Relaxed structures from a DFT study of these cases:
- an O vacancy with added N near the interface of amorphous Al2O3 on amorphous SiO2
- an O vacancy near the interface of amorphous Al2O3 on amorphous SiO2

They can include metastable forms and reference structures, such as a clean host or a free molecule. Learned potentials proposed many of the starting structures, and made any amorphous part.

A periodic cell (Al52NO147Si35, net moment 1 μB), relaxed in HSE06:
235
Lattice="11 0 0 0 11 0 0 0 24.3453" pbc="T T T"
Al 5.361 1.003 0.128
Al 2.502 2.905 0.15
Al 2.377 8.418 0.053
O 2.877 6.34 0.215
Si 7.117 7.416 0.266
O 1.044 1.954 0.374
Si 8.886 5.152 0.423
O 4.178 8.718 0.363
O 4.081 2.161 0.509
Al 5.989 4.824 0.596
O 2.362 10.296 0.604
Al 0.858 0.219 0.764
Al 10.514 2.804 0.858
O 7.637 4.353 1.15
O 9.46 1.518 1.203
O 6.058 6.545 1.192
Al 9.841 7.759 1.235
O 8.084 8.303 1.264
O 9.548 6.034 1.647
Al 3.821 10.028 1.609
O 5.135 0.197 1.736
O 1.863 8 1.701
O 2.64 3.688 1.775
Al 2.386 6.322 1.944
O 5.433 4.104 2.084
Al 4.173 2.941 2.184
O 10.92 3.538 2.409
O 0.615 10.861 2.513
Al 8.508 1.258 2.58
O 10.515 8.524 2.603
Al 7.408 9.088 2.85
O 7.49 10.831 2.789
O 1.19 5.529 2.944
Al 5.433 6.771 2.932
Al 1.255 9.191 2.88
Al 7.129 4.105 3.002
Al 10.32 5.14 2.991
O 5.805 8.453 2.972
O 7.085 2.266 3.096
Al 1.522 3.683 3.197
O 3.687 6.433 3.193
O 3.067 9.878 3.183
Al 5.926 0.859 3.261
O 4.417 1.988 3.636
O 8.757 4.38 3.687
Al 0.322 0.878 3.925
O 1.658 1.996 3.897
O 6.366 5.603 3.934
O 9.597 1.345 3.981
O 8.388 8.382 4.1
O 10.17 6.256 4.327
Al 10.197 7.985 4.332
O 2.763 4.067 4.44
O 0.982 8.54 4.512
Al 3.866 10.282 4.69
O 5.55 10.832 4.681
Al 3.035 5.75 4.787
Al 3.155 2.335 4.992
Al 9.132 5.176 5.342
Al 9.411 2.357 5.423
O 10.874 3.298 5.418
O 0.256 10.891 5.45
O 2.994 0.531 5.602
O 3.563 8.796 5.616
O 4.412 5.707 5.824
Al 6.227 5.934 5.763
Al 7.901 8.207 5.819
O 8.011 6.378 6.011
Al 1.875 8.322 5.969
O 8.379 3.636 6.061
O 1.997 6.582 6.126
O 7.982 10.033 6.117
Al 6.51 0.024 6.224
O 6.114 7.719 6.171
O 9.854 8.343 6.167
Al 9.709 10.413 6.425
Al 1.597 0.144 6.587
O 6.571 1.661 6.603
O 9.502 1.216 6.746
O 3.528 2.956 6.691
O 10.296 5.459 6.727
Al 4.733 8.513 6.889
Al 10.98 3.907 7.028
O 6.1 4.584 7.015
Al 7.113 3.162 7.153
O 5.59 9.993 7.248
Al 4.339 4.545 7.267
O 1.695 9.508 7.347
Al 9.803 6.891 7.602
O 1.269 1.444 7.706
O 1.547 4.224 7.681
Al 1.836 5.936 7.846
Al 2.517 2.803 8.247
O 10.135 10.455 8.169
Al 10.512 1.29 8.334
O 3.543 5.872 8.325
O 10.129 3.09 8.38
O 8.698 8.116 8.422
O 0.451 6.956 8.453
O 3.996 8.747 8.518
O 8.725 5.708 8.763
O 7.365 3.304 8.952
O 4.258 3.624 8.976
Al 2.432 9.381 9.011
Al 5.69 9.616 8.992
Al 8.887 9.706 9.15
Al 8.986 4.051 9.336
O 7.296 10.428 9.284
Al 7.741 7.015 9.403
O 6.219 7.938 9.624
O 5.034 0.117 9.716
Al 5.839 3.663 9.831
O 1.928 2.712 9.935
O 2.416 10.849 9.971
Al 3.726 5.335 10.114
O 1.761 5.446 10.149
O 10.826 0.978 10.186
Al 0.682 6.867 10.23
O 1.897 8.2 10.296
O 5.628 5.305 10.379
Al 6.644 0.653 10.508
Al 1.572 1.23 10.818
O 8.269 1.221 10.934
O 9.778 4.15 10.882
N 9.328 9.774 10.903
O 5.916 2.417 11.099
O 7.787 6.772 11.133
O 4.006 6.863 11.111
Al 4.011 10.823 11.11
Si 9.623 0.41 11.224
Al 5.863 6.983 11.216
O 10.34 7.267 11.185
Al 1.53 3.954 11.264
Si 2.933 7.972 11.61
O 3.331 4.153 11.67
O 3.687 9.312 11.864
O 5.792 10.928 11.936
O 3.067 0.967 12.07
Si 9.061 7.105 12.14
O 0.94 2.374 12.181
O 7.596 3.981 12.232
Si 9.176 4.302 12.376
Si 6.438 2.965 12.595
O 0.919 4.958 12.585
O 10.183 0.648 12.721
O 2.003 7.375 12.764
O 6.014 7.769 12.78
O 9.27 5.764 13.018
O 8.582 8.218 13.201
Si 10.789 2.031 13.31
O 5.315 3.874 13.322
Si 3.711 4.03 13.267
O 9.739 3.22 13.404
Si 6.087 0.246 13.496
O 6.847 1.692 13.507
Si 1.649 5.982 13.556
Si 3.238 1.105 13.7
Si 7.074 8.408 13.802
O 3.122 2.692 13.987
O 3.079 5.31 14.031
O 6.891 10.016 14.107
O 4.649 0.498 14.184
O 2.13 0.217 14.45
O 0.169 1.77 14.848
O 0.693 6.404 14.764
O 6.986 7.73 15.264
Si 1.063 0.655 15.587
O 0.238 10.405 16.137
Si 10.995 6.536 16.194
O 9.809 5.456 16.436
O 10.37 8.013 16.415
O 1.844 1.332 16.8
Si 6.852 7.846 16.857
Si 10.694 9.36 17.24
O 1.145 6.295 17.288
O 5.398 7.281 17.278
O 7.081 9.422 17.3
O 8.152 1.193 17.582
O 7.803 6.739 17.551
O 1.703 3.756 17.677
Si 8.844 5.531 17.743
O 8.199 4.024 17.93
O 3.205 8.318 17.933
O 9.439 9.982 18.021
Si 1.876 2.229 18.117
Si 7.961 10.595 18.055
Si 1.855 5.248 18.264
O 3.413 5.687 18.296
Si 4.212 7.106 18.318
O 0.723 9.018 18.422
Si 8.014 2.53 18.563
O 3.306 2.016 18.843
O 9.742 6.067 18.988
Si 2.208 9.004 18.991
O 0.758 1.706 19.189
O 6.532 2.299 19.209
O 2.643 10.515 19.243
O 7.288 10.779 19.529
O 1.102 5.243 19.707
O 9.061 2.439 19.821
Si 3.337 0.794 19.905
O 4.705 7.26 19.87
Si 6.342 0.963 20.126
O 4.84 0.419 20.207
Si 10.66 5.74 20.28
O 2.33 8.131 20.352
Si 0.806 1.399 20.795
O 9.713 4.702 21.067
Si 3.649 7.525 21.076
O 2.39 1.225 21.172
Si 9.586 3.13 21.202
O 10.972 0.122 21.291
O 10.978 6.827 21.397
O 6.639 1.339 21.637
O 0.088 2.625 21.551
O 3.356 6.201 21.938
O 4.294 8.627 22.063
O 9.93 8.978 22.113
O 8.584 2.812 22.422
Si 10.109 10.514 22.535
Si 0.004 7.87 22.614
O 8.672 0.212 22.726
Si 7.72 1.503 22.805
O 1.514 8.346 22.933
O 2.492 4.069 23.263
Si 3.423 5.368 23.317
Si 5.046 9.152 23.357
O 5.12 10.722 23.373
O 6.457 8.368 23.529
O 4.955 4.918 23.612
O 7.988 6.23 23.895
O 10.834 10.519 23.958
O 10.468 7.372 24.054
O 6.886 1.727 24.166
O 9.985 4.162 24.236

A periodic cell (Al52NO147Si35, charge -1), relaxed in HSE06:
235
Lattice="11 0 0 0 11 0 0 0 24.3453" pbc="T T T"
Al 5.322 1.047 0.132
Al 2.363 8.424 0.061
Al 2.465 2.961 0.198
O 2.881 6.348 0.247
Si 7.067 7.41 0.252
O 1.021 1.987 0.38
Si 8.857 5.16 0.426
O 4.167 8.719 0.352
O 4.031 2.189 0.54
Al 5.98 4.816 0.629
O 2.375 10.302 0.578
Al 0.886 0.242 0.751
Al 10.476 2.827 0.856
O 9.375 1.574 1.155
O 7.627 4.364 1.185
O 6.025 6.545 1.203
Al 9.774 7.8 1.222
O 8.018 8.331 1.226
O 9.539 6.061 1.625
Al 3.84 10.027 1.612
O 5.124 0.24 1.737
O 1.85 8.008 1.707
O 2.61 3.741 1.821
Al 2.368 6.329 1.989
O 5.416 4.101 2.109
Al 4.132 2.966 2.223
O 10.896 3.582 2.385
O 0.608 10.894 2.484
Al 8.487 1.286 2.566
O 10.474 8.598 2.554
Al 7.316 9.127 2.803
O 7.462 10.864 2.776
O 5.692 8.517 2.87
Al 1.238 9.217 2.868
Al 7.107 4.13 3.04
Al 10.288 5.175 3.006
O 1.149 5.559 2.978
Al 5.405 6.806 2.951
O 7.074 2.29 3.128
O 3.017 9.959 3.146
O 3.669 6.436 3.242
Al 5.905 0.893 3.289
Al 1.468 3.723 3.263
O 4.392 2.02 3.668
O 8.743 4.396 3.71
Al 0.336 0.891 3.912
O 9.629 1.41 3.91
O 1.654 2.027 3.9
O 6.336 5.627 3.945
O 8.274 8.336 3.991
O 10.098 6.332 4.299
Al 10.136 8.066 4.271
O 2.732 4.096 4.503
O 0.953 8.517 4.468
Al 3.795 10.356 4.664
O 5.489 10.866 4.68
Al 3.06 5.765 4.868
Al 3.137 2.357 5.04
Al 9.407 2.489 5.306
O 10.881 3.46 5.287
Al 9.116 5.272 5.378
O 3.443 8.801 5.444
O 0.27 10.925 5.421
O 2.944 0.565 5.626
Al 7.897 8.248 5.742
Al 6.228 5.939 5.801
O 4.42 5.706 5.921
O 7.972 6.427 6.044
O 6.079 7.768 6.025
Al 1.793 8.339 5.963
O 9.783 8.618 5.957
O 8.381 3.701 6.061
O 7.847 10.066 6.074
O 2.038 6.615 6.208
Al 6.395 0.041 6.301
Al 9.623 10.439 6.313
Al 1.549 0.147 6.625
O 9.438 1.265 6.567
Al 4.626 8.469 6.641
O 6.524 1.688 6.654
O 3.526 2.929 6.75
O 10.364 5.581 6.695
Al 0.074 4.016 6.918
O 6.146 4.577 7.05
Al 7.172 3.157 7.216
O 5.315 9.999 7.186
Al 4.413 4.454 7.384
O 1.744 9.518 7.375
O 1.199 1.44 7.734
O 1.6 4.237 7.705
Al 1.994 5.927 7.927
Al 9.992 6.572 8.037
O 10.085 10.496 8.068
Al 10.312 1.372 8.166
O 10.201 3.192 8.162
Al 2.476 2.747 8.3
O 3.986 8.394 8.296
O 3.644 5.738 8.456
O 0.636 6.859 8.637
O 8.963 7.921 8.572
Al 5.708 9.103 8.753
O 7.22 10.088 8.841
O 7.411 3.243 9.011
O 8.941 5.442 8.973
Al 2.642 9.341 8.984
O 4.358 3.492 9.062
Al 8.915 9.637 9.06
O 6.348 7.528 9.413
Al 9.142 3.599 9.524
Al 7.916 6.768 9.453
O 9.523 1.581 9.772
O 2.926 10.817 9.938
O 1.95 2.559 10.012
Al 5.923 3.566 9.961
Al 3.811 5.258 10.25
O 1.876 5.355 10.305
O 2.101 8.231 10.322
O 5.297 9.762 10.273
Al 0.899 6.859 10.447
O 5.678 5.226 10.51
Al 6.955 10.408 10.645
O 0.365 0.041 10.784
N 8.747 10.153 10.816
Al 1.804 1.01 10.937
Si 9.805 0.438 10.964
O 9.841 4.009 11.089
O 10.414 7.372 11.146
O 7.896 6.734 11.202
O 4.123 6.886 11.204
Al 5.971 6.928 11.181
Al 4.192 10.584 11.338
O 6.061 2.637 11.394
Al 1.608 3.798 11.355
Si 3.02 7.965 11.709
O 3.417 4.077 11.781
O 5.956 0.124 11.979
O 3.225 0.872 12.168
Si 9.19 7.133 12.157
O 0.988 2.208 12.253
O 3.562 9.286 12.329
O 9.537 1.206 12.36
Si 9.378 4.335 12.61
O 1.891 7.181 12.561
O 6.167 7.995 12.602
O 7.781 4.129 12.689
O 0.966 4.783 12.677
Si 6.549 3.145 12.832
O 9.54 5.864 13.076
Si 10.668 1.967 13.21
O 8.707 8.267 13.201
Si 3.8 4.046 13.377
Si 6.26 0.4 13.558
O 5.394 4.04 13.566
Si 1.647 5.895 13.565
O 6.946 1.845 13.74
O 10.04 3.354 13.71
Si 7.184 8.525 13.726
Si 3.376 1.096 13.793
O 3.235 2.682 14.065
O 3.095 5.331 14.09
O 7.082 10.127 14.074
O 4.804 0.506 14.247
O 10.898 1.051 14.51
O 2.327 0.245 14.65
O 0.731 6.454 14.752
O 6.929 7.798 15.156
Si 1.011 0.536 15.522
Si 0.002 6.552 16.168
O 0.563 10.222 16.307
O 9.836 5.45 16.406
O 10.32 8.002 16.429
O 1.308 1.677 16.597
Si 6.835 7.9 16.754
O 7.133 9.462 17.197
O 1.159 6.362 17.264
O 5.372 7.415 17.252
Si 10.722 9.294 17.307
O 7.761 6.746 17.41
O 8.149 1.244 17.516
O 1.763 3.865 17.731
Si 8.822 5.57 17.672
O 8.17 4.069 17.876
Si 1.716 2.297 17.993
O 3.182 8.431 17.997
O 9.474 10.066 17.957
Si 7.976 10.642 17.971
Si 1.857 5.355 18.287
O 3.411 5.809 18.335
Si 4.217 7.224 18.329
O 3.178 1.813 18.5
Si 7.99 2.573 18.5
O 0.614 8.855 18.574
O 9.683 6.156 18.924
O 0.67 1.817 19.148
O 6.505 2.332 19.139
Si 2.12 8.966 19.087
O 2.442 10.486 19.424
O 7.249 10.803 19.423
O 1.046 5.354 19.696
Si 3.251 0.82 19.774
O 9.024 2.487 19.763
O 4.747 7.341 19.875
O 4.773 0.471 20.039
Si 6.294 0.977 20.027
Si 10.585 5.834 20.235
O 2.317 8.034 20.39
Si 0.795 1.55 20.754
O 2.41 1.477 21.024
O 9.619 4.783 20.982
Si 9.51 3.213 21.141
Si 3.682 7.528 21.093
O 0.054 0.242 21.314
O 10.874 6.901 21.376
O 0.019 2.741 21.512
O 6.593 1.287 21.554
O 3.436 6.208 21.969
O 4.255 8.69 22.053
O 9.953 9.101 22.053
O 8.457 2.91 22.319
Si 10.136 10.625 22.515
Si 10.95 7.942 22.597
O 8.702 0.341 22.671
Si 7.658 1.563 22.724
O 1.476 8.331 22.954
O 2.466 4.101 23.286
Si 3.43 5.377 23.355
Si 5.026 9.173 23.353
O 5.12 10.741 23.392
O 6.414 8.343 23.489
O 4.947 4.888 23.644
O 7.933 6.213 23.895
O 10.831 10.585 23.948
O 10.349 7.461 24.011
O 6.813 1.799 24.074
O 9.94 4.17 24.206

A periodic cell (Al52NO147Si35, charge -1), relaxed in HSE06:
235
Lattice="11 0 0 0 11 0 0 0 24.3453" pbc="T T T"
Al 2.34 8.54 0.044
Al 5.357 1.03 0.118
Al 2.487 2.929 0.138
O 2.891 6.33 0.224
Si 7.092 7.42 0.251
O 4.149 8.761 0.333
O 1.02 1.993 0.374
Si 8.872 5.17 0.436
O 4.062 2.176 0.487
Al 5.981 4.823 0.594
O 2.362 10.361 0.606
Al 0.838 0.265 0.796
Al 10.495 2.831 0.89
O 9.452 1.532 1.22
O 7.63 4.367 1.158
O 6.038 6.547 1.177
Al 9.806 7.787 1.226
O 8.053 8.329 1.224
Al 3.831 10.047 1.627
O 5.131 0.234 1.721
O 9.528 6.063 1.655
O 1.841 8.05 1.669
O 2.631 3.701 1.76
Al 2.365 6.373 1.928
O 5.42 4.101 2.071
Al 4.157 2.944 2.175
O 10.893 3.562 2.442
O 0.595 10.899 2.531
Al 8.504 1.259 2.605
O 10.487 8.555 2.584
Al 7.359 9.095 2.834
O 7.482 10.834 2.775
O 1.164 5.56 2.899
Al 5.399 6.796 2.916
O 5.732 8.492 2.881
Al 1.235 9.225 2.883
Al 7.11 4.116 3.012
Al 10.293 5.172 3.012
O 7.078 2.278 3.084
Al 1.522 3.721 3.177
O 3.654 6.464 3.188
O 3.039 9.916 3.174
Al 5.912 0.882 3.267
O 4.405 2.021 3.637
O 8.728 4.423 3.703
O 1.662 2.034 3.867
O 6.315 5.616 3.916
Al 0.319 0.92 3.969
O 9.576 1.339 4.007
O 8.308 8.248 4.007
Al 10.167 7.984 4.302
O 2.739 4.11 4.44
O 10.194 6.238 4.393
O 0.971 8.504 4.469
O 5.518 10.818 4.625
Al 3.841 10.286 4.697
Al 3.007 5.793 4.797
Al 3.132 2.36 4.994
Al 9.116 5.148 5.388
Al 9.376 2.25 5.518
O 3.485 8.744 5.525
O 0.281 10.898 5.453
O 2.985 0.554 5.597
O 10.881 3.118 5.55
Al 6.208 5.935 5.745
Al 7.923 8.177 5.767
O 4.371 5.791 5.854
O 7.986 6.34 6.029
Al 1.8 8.314 5.961
O 9.818 8.495 6.011
O 7.913 9.999 6.01
O 8.376 3.583 6.086
O 1.928 6.57 6.143
O 6.113 7.721 6.124
Al 6.475 10.989 6.212
Al 9.671 10.306 6.418
O 6.553 1.654 6.467
Al 1.602 0.14 6.596
O 3.483 2.989 6.697
O 9.462 1.08 6.803
O 10.258 5.332 6.806
Al 4.662 8.438 6.773
O 6.054 4.559 6.941
Al 7.05 3.129 7.139
O 5.373 10.004 7.097
Al 10.913 3.755 7.153
Al 4.313 4.557 7.28
O 1.73 9.495 7.349
O 1.274 1.398 7.755
O 1.476 4.175 7.771
Al 1.791 5.885 7.836
Al 9.754 6.458 8.005
O 10.164 10.286 8.181
Al 2.508 2.792 8.292
O 3.488 5.854 8.332
Al 10.507 1.117 8.37
O 10.083 2.897 8.48
O 8.77 7.843 8.549
O 4.023 8.614 8.452
O 0.43 6.816 8.568
O 7.355 10.273 8.727
Al 5.722 9.497 8.803
O 7.185 3.218 8.922
O 4.213 3.63 8.995
O 8.66 5.386 8.979
Al 2.53 9.377 8.99
Al 8.892 9.528 9.156
Al 7.655 6.771 9.461
Al 8.856 3.519 9.615
O 6.256 7.897 9.614
O 5.295 10.903 9.748
Al 5.765 3.628 9.899
O 2.61 10.865 9.92
O 1.956 2.689 9.995
Al 3.73 5.367 10.132
O 10.946 0.791 10.204
O 1.813 5.441 10.264
O 5.663 5.359 10.311
Al 0.749 6.869 10.33
O 1.951 8.229 10.299
Al 7.115 0.129 10.384
O 8.437 1.603 10.44
Al 1.668 1.165 10.826
N 8.722 10.11 10.854
O 9.849 4.032 10.999
Si 9.544 0.52 11.091
O 4.045 6.892 11.148
Al 4.229 10.838 11.122
O 7.785 6.769 11.208
Al 5.88 7.046 11.245
O 10.345 7.38 11.168
O 5.791 2.645 11.315
Al 1.584 3.916 11.33
Si 2.982 8.021 11.624
O 3.393 4.187 11.741
O 6.011 0.027 11.917
O 3.75 9.352 11.895
O 3.173 0.961 12.045
Si 9.087 7.15 12.147
O 0.978 2.291 12.229
O 7.68 4.06 12.366
Si 9.27 4.336 12.477
O 9.921 0.826 12.633
O 0.957 4.931 12.643
Si 6.449 3.112 12.709
O 2.009 7.381 12.732
O 6.047 7.894 12.779
O 9.393 5.835 13.029
O 8.635 8.269 13.212
Si 10.756 2.029 13.305
Si 3.778 4.091 13.335
Si 6.229 0.352 13.482
O 5.379 4.044 13.521
O 6.924 1.819 13.586
O 9.869 3.329 13.567
Si 1.672 6.001 13.57
Si 3.336 1.131 13.67
Si 7.128 8.509 13.791
O 3.202 2.71 13.993
O 4.754 0.531 14.13
O 3.088 5.353 14.095
O 6.998 10.112 14.138
O 2.249 0.231 14.447
O 0.124 1.585 14.805
O 0.707 6.472 14.758
O 7.003 7.797 15.245
Si 1.137 0.605 15.554
O 0.418 10.306 16.144
Si 10.998 6.553 16.181
O 9.818 5.466 16.422
O 10.346 8.011 16.445
O 1.833 1.377 16.766
Si 6.863 7.886 16.834
Si 10.731 9.355 17.243
O 1.153 6.309 17.273
O 5.405 7.336 17.268
O 7.11 9.453 17.3
O 7.802 6.764 17.524
O 8.152 1.24 17.553
O 1.712 3.779 17.69
Si 8.846 5.561 17.722
O 8.19 4.062 17.916
O 3.195 8.338 17.933
O 9.483 10.068 17.956
Si 7.989 10.64 18.023
Si 1.877 2.243 18.096
Si 1.865 5.275 18.258
O 3.425 5.714 18.285
Si 4.22 7.138 18.308
Si 8.014 2.566 18.542
O 0.698 8.991 18.474
O 3.312 2.012 18.811
O 9.742 6.098 18.97
Si 2.197 9.004 19.005
O 0.767 1.712 19.174
O 6.534 2.328 19.192
O 2.631 10.518 19.252
O 7.324 10.818 19.504
O 1.108 5.289 19.7
O 9.067 2.474 19.794
Si 3.344 0.802 19.886
O 4.715 7.282 19.86
Si 6.355 0.983 20.101
O 4.854 0.428 20.168
Si 10.66 5.779 20.264
O 2.334 8.123 20.355
Si 0.819 1.423 20.784
O 9.721 4.732 21.048
Si 3.663 7.54 21.075
O 2.407 1.254 21.154
Si 9.591 3.16 21.179
O 10.99 0.15 21.302
O 10.958 6.871 21.381
O 0.094 2.655 21.523
O 6.649 1.355 21.612
O 3.383 6.224 21.947
O 4.285 8.678 22.033
O 9.917 9.02 22.115
O 8.58 2.85 22.392
Si 10.118 10.551 22.546
Si 10.984 7.901 22.611
O 8.686 0.263 22.73
Si 7.717 1.542 22.789
O 1.494 8.38 22.924
O 2.493 4.082 23.24
Si 3.431 5.379 23.325
Si 5.038 9.177 23.339
O 5.155 10.744 23.356
O 6.424 8.35 23.498
O 4.963 4.911 23.595
O 7.976 6.235 23.89
O 10.444 7.396 24.044
O 10.845 10.543 23.967
O 6.87 1.779 24.135
O 9.973 4.179 24.25

A periodic cell (Al52NO147Si35, charge +3), relaxed in HSE06:
235
Lattice="11 0 0 0 11 0 0 0 24.3453" pbc="T T T"
Al 5.399 1.065 0.011
Al 2.465 2.85 0.059
Si 6.994 7.461 0.237
O 3.787 9.017 0.191
O 0.902 2.05 0.296
O 3.051 6.119 0.331
O 4.106 2.188 0.407
Si 8.773 5.224 0.373
Al 5.891 4.843 0.588
O 2.168 10.767 0.808
Al 10.468 2.91 0.859
Al 0.471 0.487 1.1
Al 9.819 7.822 1.1
O 7.56 4.415 1.151
O 5.976 6.567 1.196
O 8.037 8.33 1.19
O 9.722 1.417 1.416
O 1.727 8.227 1.536
Al 3.683 10.24 1.531
O 9.476 6.1 1.591
O 5.121 0.265 1.668
O 2.594 3.501 1.746
Al 2.356 6.574 1.82
Al 4.16 2.861 2.103
O 5.37 4.096 2.096
O 10.863 3.61 2.444
O 10.447 8.566 2.528
Al 8.516 1.194 2.649
O 0.469 0.004 2.838
O 1.206 5.611 2.788
Al 7.422 9.052 2.787
O 7.456 10.796 2.755
Al 7.07 4.094 2.934
Al 10.342 5.25 2.867
Al 5.383 6.821 2.897
Al 1.175 9.35 2.856
O 7.07 2.248 2.995
O 5.824 8.469 3.027
Al 1.543 3.756 3.101
O 3.035 9.946 3.142
Al 5.921 0.845 3.183
O 3.627 6.595 3.177
O 4.364 1.959 3.634
O 8.668 4.392 3.7
O 6.296 5.629 3.939
O 1.564 2.126 3.977
O 8.387 8.296 4.05
O 9.32 1.181 4.2
Al 10.197 7.989 4.228
Al 0.136 1.112 4.285
O 10.175 6.246 4.286
O 2.757 4.133 4.435
O 0.939 8.59 4.455
Al 3.828 10.392 4.606
Al 3.048 5.817 4.686
O 5.54 10.876 4.692
Al 3.076 2.38 4.949
Al 9.114 5.144 5.228
O 3.589 8.88 5.549
O 2.942 0.574 5.616
O 0.14 10.796 5.636
O 10.745 2.46 5.719
Al 6.144 5.921 5.707
Al 7.911 8.139 5.735
Al 9.013 1.881 5.785
Al 1.909 8.325 5.842
O 4.337 5.82 5.886
O 1.888 6.584 5.912
O 8.061 6.297 6.107
O 6.16 7.704 6.145
O 8.017 9.904 6.088
Al 6.635 10.977 6.097
O 7.096 1.662 6.244
O 9.826 8.212 6.187
O 8.646 3.619 6.331
Al 1.572 0.064 6.577
O 10.454 5.331 6.584
Al 9.738 10.076 6.64
Al 4.813 8.618 6.741
O 3.424 2.975 6.826
O 6.006 4.49 6.875
Al 10.6 3.602 7
Al 7.12 3.196 7.115
O 9.325 0.78 7.183
Al 4.202 4.603 7.278
O 1.733 9.417 7.3
O 5.749 10.067 7.303
Al 1.36 5.758 7.406
Al 9.578 6.645 7.446
O 1.193 4.022 7.638
O 1.237 1.196 7.865
Al 2.193 2.7 8.162
O 3.022 5.733 8.204
O 0.234 6.88 8.41
O 4.033 8.767 8.385
Al 10.515 1.035 8.455
O 10.063 2.819 8.546
O 8.636 7.875 8.461
O 10.355 10.02 8.451
O 8.727 5.464 8.689
O 7.27 3.189 8.906
Al 2.471 9.348 8.92
Al 5.556 9.515 8.969
O 4.422 4.008 9.127
Al 8.93 3.846 9.385
Al 7.584 6.693 9.35
Al 9.762 8.736 9.443
O 6.213 8.005 9.556
O 5.366 0.07 9.795
Al 5.977 3.92 9.88
Al 3.349 5.229 9.944
O 1.983 2.65 9.961
O 2.57 10.796 9.964
Al 0.721 6.799 10.1
O 1.987 8.077 10.125
O 6.359 5.572 10.188
O 10.853 0.789 10.29
O 1.557 5.309 10.297
O 7.648 10.017 10.635
O 8.235 1.438 10.712
N 8.849 10.009 10.664
Al 6.523 1.031 10.809
Al 1.667 1.157 10.865
O 4.085 6.635 10.923
O 10.384 7.736 10.891
O 9.596 4.084 10.962
O 7.973 7.119 11.018
Al 5.928 7.117 11.133
Si 9.531 0.682 11.226
Al 4.074 10.763 11.15
O 6.014 2.746 11.259
Al 1.497 3.857 11.407
Si 3.034 7.801 11.429
O 3.915 9.099 11.57
O 3.289 4.12 11.723
O 5.638 0.21 12.101
Si 9.155 7.335 12.052
O 3.029 0.812 12.152
O 0.862 2.268 12.192
Si 9.204 4.447 12.48
O 2.028 7.269 12.55
O 7.598 4.291 12.657
O 0.903 4.851 12.732
O 6.119 7.897 12.672
O 9.885 0.778 12.762
Si 6.449 3.217 12.844
O 9.543 5.995 12.81
O 8.682 8.484 13.073
Si 3.631 4.073 13.337
Si 10.721 2.075 13.395
O 9.788 3.357 13.49
O 5.232 4.006 13.495
O 6.847 1.835 13.598
Si 1.618 6.008 13.575
Si 6.039 0.407 13.675
Si 3.183 1.103 13.801
Si 7.135 8.527 13.751
O 3.036 2.698 13.97
O 3.037 5.371 14.085
O 6.901 10.13 14.061
O 4.614 0.604 14.375
O 2.075 0.208 14.514
O 0.663 6.629 14.678
O 0.116 1.732 14.882
O 7.057 7.719 15.117
Si 1.011 0.636 15.681
O 0.142 10.4 16.148
Si 0.015 6.558 16.172
O 9.826 5.458 16.286
O 10.407 8.005 16.54
Si 6.892 7.819 16.744
O 1.795 1.321 16.869
O 1.217 6.183 17.142
O 7.206 9.399 17.052
O 5.42 7.343 17.187
Si 10.711 9.375 17.337
O 7.804 6.667 17.393
O 8.181 1.159 17.537
Si 8.851 5.465 17.607
O 1.728 3.703 17.817
O 8.194 3.965 17.772
O 3.253 8.367 17.924
Si 7.958 10.551 17.958
O 9.441 9.954 18.119
Si 1.913 2.171 18.232
Si 1.916 5.247 18.243
O 3.467 5.703 18.193
Si 4.254 7.131 18.272
Si 8.102 2.506 18.519
O 0.834 9.189 18.451
O 9.75 5.982 18.846
O 3.378 1.944 18.864
Si 2.308 9.036 19.049
O 0.851 1.573 19.319
O 7.069 10.62 19.294
O 6.728 2.248 19.358
O 2.869 10.466 19.485
O 9.268 2.533 19.657
O 1.153 5.407 19.666
O 4.737 7.22 19.827
Si 3.451 0.845 20.057
Si 6.484 0.851 20.165
Si 10.666 5.823 20.174
O 2.337 8.025 20.306
O 4.946 0.669 20.515
Si 0.91 1.396 20.95
O 9.848 4.758 21.048
Si 3.679 7.49 21.046
Si 9.634 3.189 21.104
O 10.793 7.064 21.171
O 2.503 1.355 21.291
O 0.28 0.073 21.626
O 7.211 0.753 21.577
O 0.058 2.592 21.592
O 4.278 8.706 21.921
O 3.392 6.227 21.983
O 8.461 2.923 22.182
O 9.785 9.122 22.278
Si 10.88 7.919 22.517
Si 7.904 1.531 22.779
O 1.374 8.46 22.834
Si 10.289 10.548 22.794
O 9.168 0.614 23.187
O 2.5 4.035 23.195
Si 3.463 5.317 23.32
Si 4.849 9.255 23.286
O 5.067 10.817 23.267
O 5.012 4.831 23.51
O 6.218 8.438 23.631
O 7.862 6.283 23.854
O 10.397 7.275 23.931
O 6.936 1.772 24.046
O 9.815 4.157 24.217
Al 1.852 9.167 24.316
O 10.994 10.225 24.271
